Relaxed structures from a DFT study of gaseous Zn(vinyl)2; name: divinylzinc

They can include metastable forms and fragments. An ion may have rearranged or come apart. Learned potentials proposed many of the starting structures.

The neutral form of Zn(vinyl)2 (4 C, 6 H and 1 Zn atoms, singlet), relaxed in ωB97X-D3(BJ):
11
pbc="F F F"
Zn 0.152 0.116 0.439
C -2.123 -1.621 0.765
C -0.876 -1.347 1.156
H -2.694 -2.453 1.176
H -2.643 -1.032 0.012
H -0.461 -2.009 1.916
C 1.889 1.444 -1.437
C 1.167 1.567 -0.321
H 1.954 0.509 -1.991
H 2.456 2.272 -1.86
H 1.178 2.553 0.145

The cation of Zn(vinyl)2 (4 C, 6 H and 1 Zn atoms, charge +1, doublet), relaxed in ωB97X-D3(BJ):
11
pbc="F F F"
Zn 0.069 0.071 0.259
C -2.154 -1.577 0.922
C -0.837 -1.422 1.022
H -2.649 -2.436 1.371
H -2.804 -0.879 0.403
H -0.242 -2.159 1.554
C 2.027 1.429 -1.365
C 0.951 1.706 -0.64
H 2.078 0.606 -2.078
H 2.947 2.005 -1.223
H 0.614 2.657 -0.224

The anion of Zn(vinyl)2 (4 C, 6 H and 1 Zn atoms, charge -1, doublet), relaxed in ωB97X-D3(BJ):
11
pbc="F F F"
Zn 0.899 -0.517 0.556
C -1.941 -1.288 0.862
C -0.7 -1.495 1.317
H -2.821 -1.822 1.238
H -2.149 -0.562 0.074
H -0.619 -2.25 2.105
C 1.895 1.652 -1.288
C 0.846 1.023 -0.749
H 1.8 2.483 -1.994
H 2.917 1.361 -1.045
H -0.126 1.416 -1.077
